Relaxed structures from a DFT study of interstitial H in amorphous InGaZnO4 of low density (4.75 g/cm³)

They can include metastable forms and reference structures, such as a clean host or a free molecule. Learned potentials proposed many of the starting structures, and made any amorphous part.

A periodic cell (24 Ga, 1 H, 24 In, 96 O and 24 Zn atoms, charge +1), relaxed in r2SCAN:
169
Lattice="13.7357 0 0 0 13.7357 0 0 0 13.7357" pbc="T T T"
Ga 9.751 1.943 0.042
O 12.306 10.056 0.025
O 13.085 3.216 0.074
O 7.931 1.342 0.182
Ga 9.314 5.115 0.162
Ga 13.125 11.688 0.206
O 9.319 9.668 0.276
O 8.952 12.526 0.281
O 6.576 7.699 0.397
Ga 6.26 5.911 0.515
Zn 2.9 9.307 0.622
O 10.191 3.582 0.804
Zn 8.412 8.106 0.914
O 11.944 12.89 0.932
In 1.379 3.287 1.025
O 6.18 11.308 1.013
O 1.025 11.575 1.001
In 4.264 1.845 1.136
O 1.971 5.447 1.214
O 9.153 6.424 1.433
O 1.092 8.859 1.405
Zn 5.906 9.261 1.368
Ga 12.018 3.867 1.479
Zn 2.05 13.224 1.524
O 4.034 13.473 1.47
O 0.634 0.927 1.556
In 8.361 11.049 1.58
O 11.769 5.682 1.741
In 0.163 6.343 1.726
O 9.9 1.081 1.967
Zn 7.888 0.897 2.138
O 4.152 9.063 2.065
O 6.275 5.436 2.325
Ga 10.791 13.289 2.35
O 2.782 2.69 2.42
O 0.088 4.176 2.425
O 7.667 9.313 2.508
Zn 5.44 12.26 2.65
O 8.125 2.747 2.82
Ga 10.334 6.116 2.822
O 5.336 2.644 2.868
In 0.876 10.471 2.862
O 9.784 11.845 2.913
O 11.675 2.848 3.012
Ga 6.727 3.827 3.085
O 6.64 13.658 3.117
Zn 0.13 0.191 3.371
Ga 9.867 2.76 3.401
Zn 3.691 3.958 3.361
O 12.662 10.173 3.495
O 1.505 12.539 3.463
O 13.676 7.079 3.574
O 12.032 13.187 3.73
O 10.459 7.641 3.811
Ga 3.938 9.487 3.836
O 9.736 4.712 3.918
Zn 12.289 8.361 3.874
Zn 8.647 8.651 4.026
O 4.52 11.261 3.982
In 5.826 6.575 4.051
Zn 5.575 1.073 4.197
In 13.329 3.325 4.203
O 4.127 5.362 4.398
O 2.175 9.861 4.398
In 11.101 11.164 4.393
O 7.768 7.002 4.586
O 4.611 8.084 4.801
O 10.019 1.657 4.894
O 6.808 4.525 4.866
O 3.845 0.46 4.956
O 13.62 1.417 4.975
In 2.97 12.294 4.964
Zn 11.662 0.637 5.19
Ga 8.54 5.37 5.206
O 9.729 9.727 5.347
Ga 0.03 6.589 5.352
O 13.57 4.753 5.606
Zn 3.388 6.66 5.587
O 1.611 7.303 5.922
O 12.483 7.816 5.868
O 5.72 1.916 6.002
In 10.491 7.901 6.202
Zn 1.778 9.59 6.321
O 11.17 11.911 6.277
Ga 6.622 3.438 6.415
Ga 3.867 1.457 6.495
O 8.473 3.717 6.639
O 9.462 6.188 6.593
O 2.479 11.407 6.74
Zn 0.406 0.907 6.82
In 9.79 2.136 6.866
O 11.482 0.814 7.146
Zn 10.046 10.65 7.237
O 2.384 0.555 7.364
Zn 13.216 4.11 7.416
O 3.476 2.886 7.543
O 3.621 6.276 7.505
O 11.248 3.615 7.599
O 13.629 12.925 7.642
Ga 11.814 12.811 7.799
O 6.12 4.191 7.987
In 1.753 6.979 8.04
O 10.064 8.915 8.028
O 1.341 9.013 8.055
O 0.076 2.372 8.178
In 9.734 4.955 8.203
O 0.005 5.778 8.208
In 1.779 12.433 8.418
In 4.116 4.627 8.561
O 10.483 11.849 8.76
O 9.593 1.722 8.921
In 2.094 2.142 9.001
In 11.8 2.014 9.057
O 10.901 6.2 9.461
O 2.262 4.228 9.566
Ga 6.777 3.861 9.703
Ga 12.747 6.192 9.669
O 8.505 4.467 9.797
In 10.798 8.316 9.787
O 11.884 0.008 9.903
O 1.619 0.287 10.027
O 12.851 8.046 9.951
In 0.922 9.131 10.082
O 1.583 11.165 10.054
O 1.934 7.188 10.176
O 6.841 2.06 10.32
O 5.217 4.504 10.446
Ga 10.405 12.656 10.379
Ga 8.665 1.655 10.466
O 11.608 3.285 10.63
Ga 1.572 5.478 10.74
Zn 13.585 0.019 10.752
O 3.584 1.946 10.805
O 8.908 13.601 11.021
Zn 10.001 4.227 11.122
O 13.498 5.301 11.119
Zn 5.326 1.18 11.268
Zn 13.059 3.495 11.828
O 10.715 8.409 11.819
O 10.701 11.518 11.826
Ga 2.245 1.158 11.906
O 0.397 1.699 11.876
O 9.002 2.684 12.01
In 4.102 3.718 12.048
O 0.859 9.622 12.142
In 1.795 11.545 12.097
O 5.783 13.2 12.053
O 2.426 4.951 12.245
H 2.985 7.897 12.191
O 10.316 5.557 12.456
O 13.62 12.727 12.477
Zn 11.657 6.821 12.649
O 2.762 13.316 12.693
In 7.664 13.335 12.725
Ga 10.656 9.925 12.822
O 11.114 1.032 12.954
Zn 7.206 2.965 12.992
O 5.399 2.315 13.058
O 3.055 7.753 13.144
O 3.438 10.658 13.099
Zn 10.63 12.92 13.158
O 2.717 2.374 13.392
O 7.542 4.774 13.511
In 4.575 12.282 13.492
In 13.097 0.971 13.632
O 4.69 5.188 13.629
Ga 3.045 6.004 13.626
O 13.225 7.16 13.596
Ga 0.064 8.877 13.591

A periodic cell (24 Ga, 24 In, 96 O and 24 Zn atoms), relaxed in r2SCAN:
168
Lattice="13.7357 0 0 0 13.7357 0 0 0 13.7357" pbc="T T T"
O 12.245 10.073 0.008
Ga 9.735 1.873 0.082
O 13.089 3.231 0.064
O 4.662 4.968 0.054
O 7.92 1.26 0.237
Ga 9.32 5.067 0.198
O 9.203 9.61 0.185
Ga 13.124 11.68 0.184
O 6.609 7.462 0.309
O 9.138 12.477 0.311
Ga 6.277 5.681 0.521
Zn 2.711 9.387 0.469
O 10.202 3.531 0.809
O 6.417 11.905 0.792
Zn 5.17 8.464 0.853
O 11.978 12.91 0.898
In 1.378 3.336 1.002
Zn 8.311 8.09 1.017
O 1.032 11.564 0.971
In 4.258 1.889 1.109
O 1.897 5.455 1.107
O 9.143 6.395 1.447
O 1.001 8.851 1.355
O 4.016 13.52 1.446
O 0.636 0.94 1.549
Ga 12.019 3.844 1.484
In 8.331 10.996 1.548
Zn 2.044 13.241 1.485
O 11.751 5.66 1.728
In 0.128 6.354 1.675
O 4.139 9.594 1.911
O 9.903 1.056 1.986
Zn 7.888 0.88 2.199
Ga 10.75 13.215 2.271
O 2.794 2.742 2.386
O 0.082 4.17 2.43
O 6.369 5.41 2.358
O 7.735 9.282 2.534
Zn 5.479 12.348 2.553
Ga 10.333 6.1 2.831
In 0.919 10.467 2.839
O 5.342 2.655 2.877
O 8.149 2.734 2.856
O 9.789 11.774 2.9
O 11.684 2.822 3.017
Ga 6.753 3.801 3.142
O 6.669 13.682 3.235
Zn 0.095 0.169 3.34
Zn 3.737 3.992 3.32
Ga 9.888 2.731 3.425
O 1.506 12.55 3.428
O 13.676 7.056 3.541
O 12.719 10.171 3.522
Ga 4.057 9.64 3.735
O 12.003 13.177 3.679
O 10.499 7.621 3.823
O 9.761 4.697 3.945
Zn 12.32 8.361 3.877
In 5.914 6.598 4.046
Zn 8.712 8.667 4.027
O 4.623 11.402 3.994
Zn 5.558 1.093 4.23
In 13.349 3.281 4.194
O 4.185 5.409 4.338
O 2.272 9.926 4.36
In 11.137 11.171 4.374
O 7.833 7.003 4.636
O 4.635 8.133 4.608
O 3.791 0.555 4.941
O 10.018 1.646 4.929
O 6.833 4.527 4.904
In 2.993 12.356 4.915
O 13.604 1.376 4.974
Zn 11.628 0.567 5.19
Ga 8.58 5.351 5.248
Ga 0.042 6.549 5.311
O 9.795 9.725 5.358
Zn 3.418 6.714 5.495
O 13.568 4.721 5.593
O 1.629 7.285 5.837
O 12.521 7.79 5.86
O 5.716 1.93 6.04
In 10.533 7.884 6.209
O 11.187 11.974 6.244
Zn 1.849 9.658 6.277
Ga 6.634 3.443 6.449
Ga 3.846 1.511 6.499
O 9.508 6.174 6.628
O 8.486 3.715 6.676
O 2.51 11.482 6.706
Zn 0.378 0.92 6.831
In 9.791 2.127 6.904
O 11.498 0.833 7.159
Zn 10.06 10.668 7.188
O 2.378 0.601 7.382
Zn 13.202 4.108 7.417
O 3.648 6.291 7.428
O 3.459 2.946 7.53
O 11.242 3.606 7.638
O 13.624 12.927 7.652
Ga 11.805 12.829 7.817
In 1.761 6.991 7.945
O 6.132 4.219 8.004
O 10.112 8.937 8.009
O 1.4 9.042 7.987
O 0.068 2.379 8.199
O 0.011 5.791 8.158
In 9.766 4.97 8.262
In 1.787 12.462 8.4
In 4.129 4.675 8.56
O 10.425 11.869 8.711
O 9.578 1.672 8.963
In 2.097 2.171 9
In 11.787 2.006 9.089
O 10.957 6.24 9.454
O 2.292 4.245 9.578
Ga 6.79 3.854 9.716
Ga 12.805 6.223 9.652
O 8.509 4.485 9.826
In 10.858 8.354 9.764
O 12.909 8.081 9.919
O 11.851 13.708 9.887
O 1.601 0.29 10.025
O 1.599 11.164 10.015
O 1.93 7.193 10.05
In 1.006 9.125 10.052
O 6.834 2.045 10.284
Ga 10.331 12.627 10.351
Ga 8.62 1.528 10.502
O 5.233 4.505 10.456
O 11.603 3.298 10.641
Zn 13.558 0.023 10.735
Ga 1.626 5.53 10.73
O 3.573 1.95 10.779
O 13.552 5.303 11.088
O 8.859 13.506 11.107
Zn 5.324 1.153 11.222
Zn 9.954 4.133 11.17
Zn 13.064 3.524 11.822
O 10.723 8.414 11.788
O 10.73 11.469 11.755
Ga 2.221 1.186 11.882
O 0.368 1.707 11.853
O 8.98 2.588 12.021
In 4.093 3.719 12.043
In 1.773 11.578 12.045
O 5.786 13.19 11.966
O 0.873 9.612 12.141
O 2.574 5.138 12.2
O 13.605 12.712 12.443
O 10.268 5.512 12.457
Zn 11.569 6.809 12.628
O 2.699 13.36 12.712
Ga 10.582 9.922 12.804
O 11.13 1.051 12.943
O 5.378 2.256 13.026
Zn 7.202 2.825 12.976
O 3.434 10.713 12.989
Zn 10.689 12.927 13.037
In 7.565 13.147 12.958
O 2.689 2.429 13.342
In 4.541 12.348 13.43
O 7.579 4.616 13.53
Ga 13.7 8.877 13.535
In 13.101 0.985 13.632
O 13.146 7.159 13.553
O 3.615 7.781 13.608
Ga 3.147 6.081 13.68

A periodic cell (24 Ga, 24 In, 96 O and 24 Zn atoms), relaxed in HSE06:
168
Lattice="13.7357 0 0 0 13.7357 0 0 0 13.7357" pbc="T T T"
Ga 9.741 1.86 0.095
O 13.095 3.222 0.074
O 4.652 4.985 0.051
O 7.929 1.243 0.237
Ga 9.312 5.056 0.201
O 9.215 9.61 0.16
Ga 13.148 11.68 0.187
O 6.606 7.451 0.303
O 9.132 12.462 0.288
Ga 6.271 5.676 0.529
Zn 2.703 9.395 0.483
O 10.205 3.526 0.798
Zn 5.149 8.459 0.794
O 6.42 11.901 0.783
O 11.986 12.897 0.892
In 1.382 3.352 0.995
O 1.848 5.468 1.048
Zn 8.308 8.092 0.995
O 1.025 11.565 1.023
In 4.246 1.89 1.101
O 9.152 6.396 1.435
O 0.985 8.874 1.354
O 4.01 13.529 1.422
Ga 12.015 3.835 1.484
In 8.353 10.986 1.526
Zn 2.045 13.228 1.538
O 0.628 0.918 1.563
O 11.748 5.644 1.744
In 0.102 6.351 1.668
O 4.135 9.554 1.917
O 9.911 1.04 1.983
Zn 7.905 0.88 2.21
Ga 10.765 13.208 2.266
O 2.806 2.766 2.36
O 0.086 4.155 2.43
O 6.352 5.406 2.369
O 7.763 9.291 2.515
Zn 5.499 12.343 2.549
O 8.158 2.743 2.848
Ga 10.325 6.104 2.829
O 5.35 2.647 2.878
In 0.906 10.461 2.867
O 9.805 11.762 2.881
O 11.666 2.842 3.028
Ga 6.756 3.798 3.145
O 6.677 13.679 3.241
Zn 3.767 3.977 3.332
Zn 0.095 0.156 3.364
Ga 9.879 2.763 3.455
O 13.664 7.049 3.529
O 1.514 12.544 3.469
O 12.719 10.168 3.562
Ga 4.05 9.626 3.733
O 11.994 13.176 3.686
O 10.483 7.62 3.82
Zn 12.309 8.351 3.886
O 9.744 4.714 3.953
Zn 8.695 8.664 4.032
O 4.614 11.39 3.981
In 5.904 6.587 4.057
In 13.34 3.279 4.184
Zn 5.575 1.087 4.25
O 4.2 5.394 4.362
O 2.27 9.918 4.37
In 11.125 11.171 4.374
O 4.637 8.124 4.608
O 7.807 7.003 4.654
O 10.005 1.674 4.95
O 6.845 4.51 4.908
In 3.02 12.358 4.922
O 3.811 0.546 4.966
O 13.592 1.389 4.972
Zn 11.609 0.586 5.181
Ga 8.571 5.364 5.261
Ga 0.029 6.529 5.297
O 9.791 9.72 5.361
Zn 3.427 6.7 5.516
O 13.526 4.707 5.582
O 1.621 7.21 5.84
O 12.499 7.754 5.854
O 5.73 1.923 6.063
In 10.526 7.891 6.213
O 11.167 11.972 6.235
Zn 1.871 9.708 6.303
Ga 3.861 1.505 6.518
Ga 6.643 3.44 6.458
O 9.501 6.187 6.638
O 8.488 3.718 6.689
O 2.536 11.518 6.72
Zn 0.366 0.93 6.838
In 9.792 2.14 6.922
O 11.494 0.838 7.158
Zn 10.033 10.678 7.19
O 2.377 0.617 7.386
Zn 13.19 4.114 7.417
O 3.475 2.94 7.542
O 3.655 6.297 7.457
O 13.62 12.92 7.637
O 11.227 3.611 7.661
Ga 11.801 12.832 7.793
In 1.76 6.986 7.936
O 6.131 4.218 8.006
O 10.12 8.942 8.009
O 1.411 9.029 7.98
O 0.06 2.385 8.204
O 0.021 5.786 8.168
In 9.77 4.988 8.267
In 1.779 12.488 8.402
In 4.136 4.673 8.562
O 10.429 11.887 8.702
O 9.576 1.663 8.961
In 2.093 2.179 8.992
In 11.781 2.006 9.094
O 10.975 6.249 9.445
O 2.299 4.242 9.56
Ga 6.796 3.86 9.712
Ga 12.822 6.234 9.655
In 10.87 8.349 9.747
O 8.516 4.487 9.817
O 12.913 8.093 9.907
O 11.855 13.723 9.892
O 1.587 0.31 10.003
O 1.914 7.192 10.037
In 1.015 9.124 10.041
O 1.615 11.161 9.995
O 6.837 2.051 10.277
Ga 10.336 12.642 10.339
Ga 8.615 1.524 10.498
O 5.239 4.5 10.454
O 11.604 3.284 10.647
Ga 1.635 5.523 10.709
Zn 13.558 0.023 10.755
O 3.569 1.96 10.783
O 13.568 5.295 11.076
O 8.859 13.505 11.096
Zn 5.321 1.154 11.21
Zn 9.953 4.122 11.179
O 10.737 11.488 11.741
Zn 13.063 3.52 11.825
O 10.713 8.437 11.757
Ga 2.226 1.191 11.881
O 0.374 1.693 11.875
O 8.977 2.574 12.02
In 4.105 3.719 12.043
In 1.799 11.571 12.016
O 5.8 13.196 11.968
O 0.88 9.614 12.13
O 2.601 5.138 12.167
O 10.253 5.512 12.464
O 13.646 12.699 12.452
Zn 11.52 6.845 12.639
O 2.737 13.348 12.64
Ga 10.588 9.941 12.78
O 11.145 1.049 12.968
O 5.371 2.264 13.034
Zn 7.207 2.811 12.991
O 3.434 10.729 13.005
Zn 10.695 12.927 13.043
In 7.569 13.144 12.953
O 2.683 2.431 13.344
In 4.545 12.359 13.416
Ga 13.7 8.885 13.527
In 13.113 0.983 13.646
O 7.57 4.602 13.556
O 13.101 7.185 13.574
O 3.584 7.787 13.581
Ga 3.133 6.085 13.653
O 12.253 10.088 13.714

A periodic cell (24 Ga, 1 H, 24 In, 96 O and 24 Zn atoms, charge +1), relaxed in r2SCAN:
169
Lattice="13.7357 0 0 0 13.7357 0 0 0 13.7357" pbc="T T T"
O 12.33 10.056 0.017
Ga 9.742 1.883 0.062
O 13.104 3.231 0.068
O 7.921 1.28 0.213
Ga 9.336 5.059 0.157
O 9.323 9.652 0.208
Ga 13.146 11.691 0.199
O 6.653 7.583 0.328
O 9.132 12.51 0.277
Ga 6.29 5.805 0.51
Zn 2.921 9.355 0.581
O 10.206 3.537 0.801
Zn 8.497 8.059 0.797
O 6.398 11.787 0.825
O 11.976 12.905 0.904
In 1.383 3.293 1.023
O 1.049 11.588 0.988
In 4.267 1.874 1.124
O 1.976 5.455 1.208
O 9.152 6.383 1.417
O 1.141 8.88 1.383
Ga 12.021 3.844 1.475
Zn 5.94 8.865 1.521
In 8.375 11.038 1.514
Zn 2.054 13.244 1.531
O 4.027 13.507 1.452
O 0.64 0.944 1.56
O 11.769 5.662 1.727
In 0.156 6.32 1.719
O 9.9 1.065 1.979
O 4.202 9.165 2.031
Zn 7.884 0.9 2.176
O 6.281 5.435 2.34
Ga 10.763 13.237 2.284
O 2.793 2.706 2.412
O 0.095 4.17 2.431
O 7.653 9.291 2.435
Zn 5.479 12.35 2.569
O 8.143 2.763 2.812
Ga 10.339 6.103 2.808
In 0.899 10.479 2.849
O 5.341 2.656 2.874
O 9.783 11.787 2.889
O 11.683 2.834 3.014
Ga 6.741 3.824 3.093
O 6.671 13.687 3.211
Zn 0.095 0.18 3.356
Ga 9.878 2.744 3.404
Zn 3.706 3.963 3.363
O 12.687 10.172 3.482
O 1.498 12.55 3.455
O 13.68 7.082 3.557
O 11.997 13.179 3.696
O 10.458 7.651 3.763
Ga 3.984 9.546 3.823
O 9.754 4.71 3.921
Zn 12.29 8.363 3.855
O 4.55 11.326 3.909
Zn 8.659 8.645 3.978
In 5.846 6.537 4.107
Zn 5.574 1.099 4.23
In 13.332 3.31 4.207
O 4.13 5.361 4.417
O 2.22 9.889 4.383
In 11.118 11.163 4.373
O 7.79 7.003 4.582
O 4.625 8.101 4.75
O 10.003 1.663 4.91
O 6.821 4.53 4.877
In 2.99 12.328 4.933
O 3.827 0.505 4.953
O 13.597 1.398 4.969
Zn 11.63 0.615 5.172
Ga 8.565 5.361 5.213
Ga 0.021 6.585 5.336
O 9.723 9.725 5.317
O 13.552 4.752 5.601
Zn 3.377 6.688 5.565
O 12.47 7.812 5.843
O 1.601 7.309 5.9
O 5.71 1.937 6.029
In 10.482 7.91 6.193
Zn 1.811 9.625 6.309
O 11.186 11.908 6.257
Ga 6.626 3.449 6.436
Ga 3.85 1.486 6.501
O 9.473 6.189 6.596
O 8.476 3.72 6.651
O 2.502 11.445 6.716
Zn 0.381 0.91 6.818
In 9.777 2.124 6.891
O 11.475 0.813 7.139
Zn 10.028 10.661 7.202
O 2.37 0.581 7.363
Zn 13.195 4.112 7.417
O 3.461 2.918 7.539
O 3.627 6.292 7.486
O 11.232 3.607 7.617
O 13.622 12.921 7.64
Ga 11.803 12.812 7.795
O 6.125 4.22 7.995
In 1.754 6.987 8.017
O 10.064 8.933 8.012
O 1.378 9.03 8.033
O 0.059 2.375 8.177
In 9.74 4.967 8.22
O 0.009 5.782 8.193
In 1.781 12.452 8.404
In 4.117 4.649 8.564
O 10.43 11.87 8.717
O 9.578 1.687 8.952
In 2.079 2.164 8.992
In 11.786 2.002 9.069
O 10.917 6.232 9.436
O 2.258 4.245 9.566
Ga 6.787 3.868 9.709
Ga 12.757 6.215 9.652
O 8.507 4.493 9.812
In 10.816 8.341 9.768
O 12.872 8.074 9.909
O 11.865 13.72 9.889
O 1.606 0.3 10.016
O 1.59 11.176 10.037
O 1.939 7.199 10.15
In 0.947 9.143 10.064
O 6.843 2.065 10.301
Ga 10.355 12.641 10.35
O 5.221 4.511 10.447
Ga 8.637 1.565 10.501
O 11.615 3.3 10.62
Zn 13.57 0.017 10.739
Ga 1.571 5.5 10.736
O 3.581 1.956 10.783
Zn 9.978 4.17 11.135
O 13.492 5.334 11.121
O 8.885 13.535 11.099
Zn 5.334 1.175 11.225
Zn 13.054 3.51 11.825
O 10.754 8.387 11.805
O 10.767 11.478 11.756
Ga 2.234 1.177 11.878
O 0.386 1.708 11.858
O 8.996 2.629 12.02
In 4.097 3.711 12.034
O 5.801 13.209 11.974
O 0.901 9.609 12.137
In 1.799 11.556 12.079
O 2.451 4.991 12.23
H 3.122 7.905 12.218
O 10.329 5.524 12.451
O 13.629 12.724 12.459
Zn 11.685 6.78 12.622
O 2.747 13.34 12.67
Ga 10.696 9.919 12.787
O 11.145 1.059 12.942
In 7.597 13.182 12.9
O 5.388 2.296 13.045
Zn 7.211 2.878 12.981
Zn 10.714 12.933 13.036
O 3.467 10.7 13.07
O 3.188 7.76 13.171
O 2.708 2.393 13.372
In 4.565 12.362 13.428
O 7.567 4.684 13.521
In 13.116 0.98 13.63
Ga 3.07 6.005 13.633
O 13.234 7.164 13.6
Ga 0.087 8.876 13.584
O 4.691 5.133 13.659

A periodic cell (24 Ga, 1 H, 24 In, 96 O and 24 Zn atoms, charge +1), relaxed in HSE06:
169
Lattice="13.7357 0 0 0 13.7357 0 0 0 13.7357" pbc="T T T"
Ga 9.759 1.923 0.047
O 13.093 3.202 0.076
O 7.943 1.319 0.17
Ga 9.315 5.1 0.153
O 9.34 9.66 0.237
Ga 13.155 11.689 0.2
O 8.96 12.504 0.244
O 6.582 7.688 0.379
Ga 6.261 5.903 0.516
Zn 2.913 9.316 0.614
O 10.198 3.57 0.781
Zn 8.42 8.1 0.877
O 11.957 12.876 0.914
In 1.38 3.274 1.025
O 6.198 11.317 0.998
O 1.025 11.587 1.04
In 4.265 1.851 1.118
O 1.922 5.435 1.149
Zn 5.922 9.263 1.348
O 9.175 6.423 1.408
O 1.103 8.894 1.386
O 4.039 13.485 1.434
Ga 12.014 3.845 1.47
In 8.391 11.029 1.54
O 0.63 0.918 1.556
Zn 2.058 13.223 1.558
O 11.769 5.654 1.746
In 0.138 6.316 1.708
O 9.908 1.061 1.955
Zn 7.904 0.898 2.141
O 4.17 9.098 2.06
O 6.286 5.441 2.331
Ga 10.801 13.273 2.325
O 2.804 2.702 2.394
O 0.091 4.149 2.421
O 7.693 9.313 2.474
Zn 5.472 12.253 2.639
O 8.14 2.759 2.801
Ga 10.334 6.115 2.81
O 5.353 2.644 2.856
In 0.881 10.469 2.872
O 9.803 11.82 2.881
O 11.658 2.859 3.017
Ga 6.74 3.829 3.082
O 6.653 13.66 3.123
Zn 0.129 0.177 3.38
Ga 9.86 2.784 3.422
Zn 3.728 3.945 3.358
O 13.676 7.068 3.545
O 12.678 10.172 3.52
O 1.521 12.541 3.488
O 12.021 13.187 3.719
O 10.455 7.64 3.79
Ga 3.952 9.495 3.831
O 9.727 4.728 3.917
Zn 12.29 8.351 3.865
Zn 8.643 8.646 4.015
O 4.533 11.268 3.982
In 5.832 6.566 4.058
Zn 5.596 1.073 4.209
In 13.317 3.319 4.192
O 4.149 5.354 4.397
O 2.189 9.863 4.396
In 11.103 11.162 4.378
O 7.758 7.004 4.601
O 4.622 8.081 4.778
O 10.006 1.681 4.909
O 6.828 4.512 4.864
O 3.867 0.461 4.973
O 13.605 1.424 4.964
In 3 12.306 4.962
Zn 11.641 0.645 5.17
Ga 8.543 5.381 5.215
Ga 0.03 6.572 5.322
O 9.737 9.722 5.335
O 13.539 4.743 5.585
Zn 3.404 6.655 5.586
O 12.472 7.784 5.843
O 1.611 7.249 5.905
O 5.741 1.915 6.016
In 10.495 7.909 6.194
Zn 1.805 9.638 6.329
O 11.161 11.914 6.251
Ga 6.64 3.438 6.418
Ga 3.886 1.456 6.507
O 8.484 3.726 6.645
O 9.471 6.2 6.595
O 2.505 11.447 6.741
Zn 0.397 0.919 6.818
In 9.799 2.152 6.877
O 11.485 0.822 7.135
Zn 10.025 10.664 7.222
O 2.385 0.574 7.357
Zn 13.213 4.118 7.409
O 3.634 6.276 7.51
O 3.503 2.88 7.554
O 11.242 3.621 7.614
O 13.629 12.919 7.622
Ga 11.814 12.815 7.764
O 6.129 4.195 7.981
In 1.762 6.977 8.011
O 10.087 8.925 8.015
O 1.364 9.005 8.035
O 0.074 2.378 8.177
In 9.749 4.976 8.203
O 0.026 5.777 8.205
In 1.777 12.459 8.409
In 4.131 4.629 8.554
O 10.485 11.873 8.733
O 9.6 1.715 8.913
In 2.099 2.15 8.985
In 11.802 2.015 9.054
O 10.933 6.216 9.438
O 2.279 4.222 9.539
Ga 6.791 3.868 9.691
Ga 12.777 6.206 9.663
O 8.522 4.469 9.781
In 10.826 8.317 9.757
O 11.893 0.02 9.898
O 12.872 8.061 9.928
O 1.616 0.305 9.998
O 1.603 11.163 10.023
O 1.936 7.187 10.138
In 0.948 9.129 10.06
O 6.849 2.065 10.302
O 5.232 4.502 10.436
Ga 10.414 12.668 10.353
Ga 8.665 1.649 10.452
O 11.621 3.275 10.626
Ga 1.596 5.476 10.705
Zn 13.593 0.021 10.757
O 3.589 1.953 10.804
O 8.911 13.596 11.002
Zn 10.009 4.208 11.126
O 13.529 5.295 11.096
Zn 5.331 1.173 11.248
Zn 13.071 3.495 11.823
O 10.722 8.429 11.776
O 10.715 11.527 11.793
Ga 2.257 1.163 11.9
O 0.41 1.687 11.885
O 9.003 2.665 12.001
In 4.124 3.717 12.035
O 0.88 9.621 12.12
In 1.823 11.54 12.055
O 5.805 13.199 12.052
O 2.481 4.97 12.193
H 3.081 7.902 12.201
O 10.311 5.555 12.451
O 13.658 12.718 12.475
O 2.796 13.304 12.625
Zn 11.623 6.852 12.651
In 7.683 13.327 12.704
Ga 10.674 9.938 12.786
O 11.132 1.028 12.966
Zn 7.218 2.949 12.996
O 5.399 2.317 13.053
O 3.086 7.748 13.15
O 3.448 10.673 13.085
Zn 10.648 12.913 13.142
O 2.716 2.377 13.386
O 7.543 4.761 13.524
In 4.582 12.29 13.472
In 13.112 0.964 13.628
O 4.69 5.179 13.645
Ga 3.048 5.994 13.607
O 13.191 7.186 13.614
Ga 0.079 8.884 13.575
O 12.325 10.069 13.72
